Relaxed structures from a DFT study of SOCl2 adsorbed on α-quartz SiO2(0001) with 9.7 geminal silanols per nm²

They can include metastable forms and reference structures, such as a clean host or a free molecule. Learned potentials proposed many of the starting structures, and made any amorphous part.

A slab (Cl2H28O85SSi35), relaxed in r2SCAN+rVV10 with the first 56 atoms held:
151
Lattice="12.8783 0 0 -6.4392 11.153 0 0 0 30" pbc="T T F"
O 4.898 0.035 5
H 0.004 0.703 5.009
O 0.299 1.628 5
H 8.283 2.296 5.009
O 8.578 3.221 5
H 3.683 3.89 5.009
O 3.978 4.815 5
H -0.916 5.483 5.009
O -0.621 6.408 5
H 7.363 7.076 5.009
O 7.658 8.001 5
H 2.764 8.669 5.009
O 3.058 9.595 5
H -1.836 10.263 5.009
H 6.634 0.006 5.192
H 2.035 1.599 5.192
H 10.314 3.192 5.192
H 5.714 4.786 5.192
H 1.115 6.379 5.192
H -3.485 7.972 5.192
H 4.794 9.565 5.192
O 7.541 0.274 5.441
O 2.942 1.867 5.441
O -1.658 3.46 5.441
O 6.621 5.053 5.441
O 2.022 6.647 5.441
O -2.578 8.24 5.441
O 5.701 9.833 5.441
Si 4.106 0.968 6.098
Si -0.493 2.562 6.098
Si 7.786 4.155 6.098
Si 3.187 5.748 6.098
Si -1.413 7.341 6.098
Si 6.866 8.935 6.098
Si 2.267 10.528 6.098
O 9.677 0.513 6.697
O 5.077 2.107 6.697
O 0.478 3.7 6.697
O 8.757 5.293 6.697
O 4.157 6.887 6.697
O -0.442 8.48 6.697
O -5.042 10.073 6.697
O -0.869 1.538 7.291
O 7.41 3.131 7.291
O 2.81 4.724 7.291
O -1.789 6.317 7.291
O 6.49 7.911 7.291
O 1.891 9.504 7.291
O -2.709 11.097 7.291
Si 10.744 0.739 7.89
Si 6.144 2.333 7.89
Si 1.545 3.926 7.89
Si -3.054 5.519 7.89
Si 5.224 7.113 7.89
Si 0.625 8.706 7.89
Si -3.974 10.299 7.89
O 6.617 0.913 8.485
O 2.017 2.506 8.485
O 10.296 4.099 8.486
O 5.696 5.693 8.484
O 1.096 7.286 8.487
O -3.502 8.879 8.485
O 4.785 10.473 8.48
O 10.065 1.572 9.096
O 5.464 3.168 9.095
O 0.867 4.76 9.096
O 9.142 6.353 9.093
O 4.547 7.949 9.096
O -0.052 9.542 9.096
O -4.653 11.133 9.095
Si 1.745 1.474 9.698
Si 10.024 3.067 9.699
Si 5.426 4.663 9.699
Si 0.825 6.254 9.7
Si -3.778 7.846 9.697
Si 4.511 9.445 9.696
Si -0.091 11.036 9.7
O 4.896 0.091 10.376
O 0.291 1.68 10.371
O 8.571 3.274 10.373
O 3.975 4.876 10.378
O -0.63 6.458 10.372
O 7.648 8.055 10.37
O 3.057 9.662 10.363
O 7.491 0.124 10.819
O 2.885 1.71 10.819
O -1.713 3.303 10.82
O 6.569 4.899 10.817
O 1.964 6.491 10.824
O -2.638 8.078 10.82
O 5.65 9.68 10.819
Si 4.186 1.033 11.484
Si -0.415 2.619 11.483
Si 7.865 4.215 11.484
Si 3.265 5.813 11.489
Si -1.341 7.394 11.482
Si 6.946 8.995 11.484
Si 2.348 10.589 11.483
O 9.85 0.523 12.013
O 5.25 2.133 11.987
O 0.657 3.713 11.985
O 8.937 5.308 11.988
O 4.327 6.911 12.001
O -0.275 8.491 11.988
O -4.857 10.085 11.987
O 3.74 0.202 12.798
O -0.861 1.789 12.796
O 7.415 3.388 12.796
O 2.815 4.978 12.799
O -1.783 6.566 12.798
O 6.499 8.163 12.796
O 1.892 9.729 12.771
Si 10.773 0.883 13.298
Si 6.169 2.478 13.279
Si 1.566 4.07 13.28
Si -3.033 5.662 13.284
Si 5.252 7.258 13.289
Si 0.646 8.84 13.274
Si -3.948 10.446 13.281
O 6.911 1.219 13.972
O 2.303 2.821 13.996
O -2.293 4.414 13.999
O 6.003 6.001 13.979
O 1.366 7.595 14.016
O -3.2 9.197 13.991
O 5.092 10.788 13.995
H 6.489 0.365 14.181
H 1.895 1.952 14.181
H 10.181 3.542 14.186
H 5.59 5.138 14.182
H 0.964 6.714 14.167
H -3.61 8.329 14.178
H 4.66 9.95 14.25
O 1.565 0.185 14.291
O 9.867 1.796 14.308
H 4.295 3.175 14.29
O 5.249 3.366 14.301
H -0.316 4.771 14.277
O 0.637 4.97 14.284
H 7.969 6.37 14.28
O 8.923 6.564 14.29
H 3.386 7.983 14.299
O 4.345 8.14 14.322
H -1.242 9.544 14.263
O -0.285 9.728 14.298
H -5.828 11.141 14.284
H 8.927 1.554 14.367
O 2.382 10.181 15.677
S 1.491 9.72 16.713
Cl 6.814 0.214 17.349
Cl 2.647 9.464 18.434

A slab (Cl2H28O85SSi35), relaxed in r2SCAN+rVV10 with the first 56 atoms held:
151
Lattice="12.8783 0 0 -6.4392 11.153 0 0 0 30" pbc="T T F"
O 4.898 0.035 5
H 0.004 0.703 5.009
O 0.299 1.628 5
H 8.283 2.296 5.009
O 8.578 3.221 5
H 3.683 3.89 5.009
O 3.978 4.815 5
H -0.916 5.483 5.009
O -0.621 6.408 5
H 7.363 7.076 5.009
O 7.658 8.001 5
H 2.764 8.669 5.009
O 3.058 9.595 5
H -1.836 10.263 5.009
H 6.634 0.006 5.192
H 2.035 1.599 5.192
H 10.314 3.192 5.192
H 5.714 4.786 5.192
H 1.115 6.379 5.192
H -3.485 7.972 5.192
H 4.794 9.565 5.192
O 7.541 0.274 5.441
O 2.942 1.867 5.441
O -1.658 3.46 5.441
O 6.621 5.053 5.441
O 2.022 6.647 5.441
O -2.578 8.24 5.441
O 5.701 9.833 5.441
Si 4.106 0.968 6.098
Si -0.493 2.562 6.098
Si 7.786 4.155 6.098
Si 3.187 5.748 6.098
Si -1.413 7.341 6.098
Si 6.866 8.935 6.098
Si 2.267 10.528 6.098
O 9.677 0.513 6.697
O 5.077 2.107 6.697
O 0.478 3.7 6.697
O 8.757 5.293 6.697
O 4.157 6.887 6.697
O -0.442 8.48 6.697
O -5.042 10.073 6.697
O -0.869 1.538 7.291
O 7.41 3.131 7.291
O 2.81 4.724 7.291
O -1.789 6.317 7.291
O 6.49 7.911 7.291
O 1.891 9.504 7.291
O -2.709 11.097 7.291
Si 10.744 0.739 7.89
Si 6.144 2.333 7.89
Si 1.545 3.926 7.89
Si -3.054 5.519 7.89
Si 5.224 7.113 7.89
Si 0.625 8.706 7.89
Si -3.974 10.299 7.89
O 6.613 0.914 8.487
O 2.024 2.51 8.492
O 10.316 4.097 8.466
O 5.689 5.692 8.49
O 1.097 7.291 8.497
O -3.509 8.875 8.481
O 4.778 10.472 8.481
O 10.055 1.569 9.088
O 5.464 3.165 9.097
O 0.862 4.763 9.091
O 9.147 6.348 9.098
O 4.545 7.947 9.095
O -0.06 9.549 9.092
O -4.639 11.138 9.101
Si 1.757 1.479 9.707
Si 10.018 3.068 9.673
Si 5.412 4.659 9.702
Si 0.824 6.252 9.705
Si -3.775 7.845 9.697
Si 4.507 9.441 9.694
Si -0.093 11.041 9.706
O 8.554 3.304 10.306
O 4.912 0.121 10.413
O 0.295 1.681 10.368
O 3.957 4.856 10.374
O -0.633 6.456 10.374
O 7.649 8.044 10.372
O 3.056 9.646 10.372
O 7.499 0.123 10.815
O 2.893 1.723 10.835
O -1.74 3.285 10.815
O 6.546 4.895 10.831
O 1.962 6.48 10.831
O -2.63 8.09 10.811
O 5.651 9.681 10.81
Si 7.868 4.216 11.448
Si 4.189 1.053 11.524
Si -0.43 2.618 11.469
Si 3.249 5.777 11.501
Si -1.337 7.402 11.481
Si 6.942 8.989 11.479
Si 2.352 10.588 11.482
O 9.862 0.526 11.988
O 0.613 3.741 11.957
O 8.93 5.318 11.957
O 4.324 6.861 12.019
O -0.259 8.488 11.986
O -4.859 10.076 11.981
O 5.238 2.148 12.074
O 7.48 3.335 12.741
O 3.716 0.207 12.818
O -0.857 1.787 12.79
O 2.784 4.931 12.796
O -1.801 6.581 12.794
O 6.478 8.167 12.789
O 1.902 9.755 12.792
Si 10.776 0.879 13.28
Si 6.248 2.459 13.308
Si 1.49 4.088 13.275
Si -3.055 5.672 13.263
Si 5.248 7.244 13.293
Si 0.655 8.847 13.277
Si -3.967 10.44 13.286
O 6.961 1.172 13.976
O -2.314 4.42 13.973
O 6.029 6.022 14.008
O 1.394 7.605 14.001
O -3.224 9.195 14.003
O 5.079 10.775 13.982
H 6.543 0.301 14.145
H 1.711 1.915 14.119
O 2.074 2.823 14.082
H 10.161 3.551 14.165
H -0.385 4.853 14.226
O 0.57 5.051 14.232
H 5.656 5.145 14.236
H 0.979 6.731 14.169
H -3.632 8.324 14.181
H 4.665 9.911 14.178
O 1.514 0.167 14.281
H 8.908 1.557 14.302
O 9.859 1.768 14.301
H 7.938 6.368 14.261
O 8.894 6.563 14.269
H 3.361 7.952 14.273
O 4.318 8.133 14.308
H -1.227 9.559 14.274
O -0.272 9.749 14.281
H -5.874 11.096 14.26
O 5.508 3.414 14.401
H 4.904 3.026 15.052
Cl 3.251 5.274 16.275
O 3.85 2.48 16.493
S 2.712 3.318 16.801
Cl 2.718 3.567 18.873

A slab (Cl2H28O85SSi35), relaxed in r2SCAN+rVV10 with the first 56 atoms held:
151
Lattice="12.8783 0 0 -6.4392 11.153 0 0 0 30" pbc="T T F"
O 4.898 0.035 5
H 0.004 0.703 5.009
O 0.299 1.628 5
H 8.283 2.296 5.009
O 8.578 3.221 5
H 3.683 3.89 5.009
O 3.978 4.815 5
H -0.916 5.483 5.009
O -0.621 6.408 5
H 7.363 7.076 5.009
O 7.658 8.001 5
H 2.764 8.669 5.009
O 3.058 9.595 5
H -1.836 10.263 5.009
H 6.634 0.006 5.192
H 2.035 1.599 5.192
H 10.314 3.192 5.192
H 5.714 4.786 5.192
H 1.115 6.379 5.192
H -3.485 7.972 5.192
H 4.794 9.565 5.192
O 7.541 0.274 5.441
O 2.942 1.867 5.441
O -1.658 3.46 5.441
O 6.621 5.053 5.441
O 2.022 6.647 5.441
O -2.578 8.24 5.441
O 5.701 9.833 5.441
Si 4.106 0.968 6.098
Si -0.493 2.562 6.098
Si 7.786 4.155 6.098
Si 3.187 5.748 6.098
Si -1.413 7.341 6.098
Si 6.866 8.935 6.098
Si 2.267 10.528 6.098
O 9.677 0.513 6.697
O 5.077 2.107 6.697
O 0.478 3.7 6.697
O 8.757 5.293 6.697
O 4.157 6.887 6.697
O -0.442 8.48 6.697
O -5.042 10.073 6.697
O -0.869 1.538 7.291
O 7.41 3.131 7.291
O 2.81 4.724 7.291
O -1.789 6.317 7.291
O 6.49 7.911 7.291
O 1.891 9.504 7.291
O -2.709 11.097 7.291
Si 10.744 0.739 7.89
Si 6.144 2.333 7.89
Si 1.545 3.926 7.89
Si -3.054 5.519 7.89
Si 5.224 7.113 7.89
Si 0.625 8.706 7.89
Si -3.974 10.299 7.89
O 6.615 0.913 8.486
O 2.03 2.507 8.477
O 10.297 4.098 8.482
O 5.699 5.694 8.486
O 1.095 7.286 8.487
O -3.502 8.88 8.489
O 4.778 10.472 8.485
O 10.068 1.574 9.097
O 5.464 3.168 9.094
O 0.866 4.758 9.097
O 9.144 6.355 9.095
O 4.544 7.947 9.095
O -0.059 9.539 9.092
O -4.652 11.136 9.094
Si 1.75 1.48 9.692
Si 10.025 3.07 9.698
Si 5.423 4.662 9.697
Si 0.823 6.253 9.7
Si -3.774 7.848 9.703
Si 4.505 9.442 9.699
Si -0.104 11.033 9.696
O 4.88 0.089 10.365
O 0.294 1.703 10.35
O 8.57 3.278 10.367
O 3.968 4.872 10.367
O -0.631 6.456 10.373
O 7.653 8.062 10.38
O 3.05 9.652 10.37
O 7.472 0.109 10.822
O 2.884 1.715 10.821
O -1.714 3.315 10.819
O 6.561 4.894 10.823
O 1.963 6.49 10.822
O -2.633 8.078 10.825
O 5.644 9.678 10.822
Si 4.182 1.028 11.483
Si -0.414 2.624 11.475
Si 7.862 4.213 11.481
Si 3.264 5.808 11.482
Si -1.336 7.393 11.489
Si 6.942 9 11.492
Si 2.335 10.584 11.481
O 9.828 0.539 11.988
O 5.26 2.117 11.984
O 0.649 3.712 12.008
O 8.93 5.308 11.988
O 4.332 6.903 11.987
O -0.264 8.484 11.995
O -4.873 10.099 12.003
O 3.737 0.199 12.795
O -0.869 1.763 12.76
O 7.422 3.378 12.794
O 2.821 4.973 12.792
O -1.784 6.558 12.8
O 6.492 8.164 12.8
O 1.897 9.749 12.794
Si 10.769 0.867 13.266
Si 6.17 2.473 13.279
Si 1.575 4.069 13.292
Si -3.042 5.664 13.284
Si 5.244 7.254 13.282
Si 0.648 8.847 13.286
Si -3.95 10.448 13.292
O 6.915 1.224 13.991
O 2.33 2.823 13.994
O -2.324 4.407 14.012
O 5.989 6.002 13.986
O 1.389 7.603 14.006
O -3.196 9.19 13.979
O 5.059 10.762 13.966
H 10.147 3.527 14.132
H 6.506 0.355 14.179
H 5.579 5.134 14.177
H 0.986 6.729 14.186
H -3.613 8.329 14.182
H 4.643 9.903 14.176
H 0.632 0.014 14.334
O 1.589 0.18 14.326
H 8.888 1.567 14.264
O 9.844 1.758 14.296
H 1.897 1.987 14.253
H 4.292 3.173 14.281
O 5.247 3.368 14.289
H -0.283 4.758 14.318
O 0.663 4.983 14.298
H 7.961 6.376 14.28
O 8.916 6.567 14.29
H 3.363 7.945 14.286
O 4.317 8.14 14.299
H -1.231 9.558 14.276
O -0.276 9.75 14.29
O -0.364 2.275 15.629
S -1.333 2.396 16.692
Cl 11.179 0.475 17.419
Cl -0.314 3.154 18.351

A slab (Cl2H28O85SSi35), relaxed in r2SCAN+rVV10 with the first 56 atoms held:
151
Lattice="12.8783 0 0 -6.4392 11.153 0 0 0 30" pbc="T T F"
O 4.898 0.035 5
H 0.004 0.703 5.009
O 0.299 1.628 5
H 8.283 2.296 5.009
O 8.578 3.221 5
H 3.683 3.89 5.009
O 3.978 4.815 5
H -0.916 5.483 5.009
O -0.621 6.408 5
H 7.363 7.076 5.009
O 7.658 8.001 5
H 2.764 8.669 5.009
O 3.058 9.595 5
H -1.836 10.263 5.009
H 6.634 0.006 5.192
H 2.035 1.599 5.192
H 10.314 3.192 5.192
H 5.714 4.786 5.192
H 1.115 6.379 5.192
H -3.485 7.972 5.192
H 4.794 9.565 5.192
O 7.541 0.274 5.441
O 2.942 1.867 5.441
O -1.658 3.46 5.441
O 6.621 5.053 5.441
O 2.022 6.647 5.441
O -2.578 8.24 5.441
O 5.701 9.833 5.441
Si 4.106 0.968 6.098
Si -0.493 2.562 6.098
Si 7.786 4.155 6.098
Si 3.187 5.748 6.098
Si -1.413 7.341 6.098
Si 6.866 8.935 6.098
Si 2.267 10.528 6.098
O 9.677 0.513 6.697
O 5.077 2.107 6.697
O 0.478 3.7 6.697
O 8.757 5.293 6.697
O 4.157 6.887 6.697
O -0.442 8.48 6.697
O -5.042 10.073 6.697
O -0.869 1.538 7.291
O 7.41 3.131 7.291
O 2.81 4.724 7.291
O -1.789 6.317 7.291
O 6.49 7.911 7.291
O 1.891 9.504 7.291
O -2.709 11.097 7.291
Si 10.744 0.739 7.89
Si 6.144 2.333 7.89
Si 1.545 3.926 7.89
Si -3.054 5.519 7.89
Si 5.224 7.113 7.89
Si 0.625 8.706 7.89
Si -3.974 10.299 7.89
O 6.613 0.914 8.487
O 2.024 2.51 8.492
O 10.319 4.098 8.466
O 5.689 5.692 8.491
O 1.098 7.292 8.498
O -3.509 8.875 8.482
O 4.779 10.472 8.482
O 10.055 1.569 9.088
O 5.464 3.165 9.097
O 0.862 4.763 9.091
O 9.147 6.348 9.098
O 4.545 7.947 9.095
O -0.06 9.549 9.092
O -4.639 11.138 9.101
Si 1.757 1.479 9.707
Si 10.018 3.069 9.673
Si 5.412 4.659 9.702
Si 0.824 6.252 9.706
Si -3.775 7.845 9.698
Si 4.507 9.441 9.695
Si -0.093 11.041 9.706
O 8.554 3.307 10.302
O 4.911 0.12 10.413
O 0.296 1.682 10.369
O 3.956 4.856 10.373
O -0.633 6.456 10.374
O 7.648 8.044 10.373
O 3.055 9.647 10.371
O 7.498 0.123 10.816
O 2.893 1.723 10.836
O -1.741 3.284 10.816
O 6.545 4.895 10.833
O 1.96 6.478 10.834
O -2.63 8.09 10.813
O 5.651 9.68 10.811
Si 7.869 4.217 11.447
Si 4.189 1.052 11.524
Si -0.431 2.617 11.471
Si 3.248 5.774 11.502
Si -1.338 7.401 11.482
Si 6.941 8.988 11.479
Si 2.351 10.588 11.482
O 9.861 0.527 11.989
O 0.611 3.74 11.961
O 8.929 5.318 11.958
O 4.323 6.859 12.021
O -0.259 8.486 11.988
O -4.859 10.075 11.982
O 5.238 2.147 12.075
O 7.484 3.331 12.738
O 3.716 0.207 12.818
O -0.857 1.784 12.79
O 2.784 4.927 12.797
O -1.801 6.579 12.795
O 6.476 8.166 12.79
O 1.902 9.754 12.792
Si 10.775 0.877 13.281
Si 6.251 2.457 13.307
Si 1.488 4.089 13.279
Si -3.055 5.672 13.264
Si 5.247 7.242 13.295
Si 0.655 8.846 13.278
Si -3.967 10.44 13.287
O 6.963 1.17 13.976
O -2.315 4.42 13.975
O 6.03 6.021 14.01
O 1.396 7.606 14.002
O -3.224 9.195 14.005
O 5.077 10.773 13.983
H 6.544 0.3 14.146
H 1.708 1.913 14.121
O 2.064 2.825 14.092
H 10.16 3.55 14.167
H -0.384 4.858 14.23
O 0.57 5.056 14.233
H 5.658 5.143 14.236
H 0.98 6.731 14.171
H -3.631 8.323 14.182
H 4.663 9.909 14.18
O 1.514 0.166 14.282
H 8.908 1.555 14.304
O 9.859 1.766 14.303
H 7.938 6.368 14.262
O 8.894 6.563 14.27
H 3.36 7.949 14.274
O 4.318 8.13 14.31
H -1.226 9.559 14.276
O -0.272 9.748 14.282
H -5.874 11.095 14.26
O 5.514 3.413 14.4
H 4.911 3.022 15.052
Cl 3.255 5.25 16.284
O 3.863 2.455 16.474
S 2.728 3.289 16.805
Cl 2.768 3.524 18.877
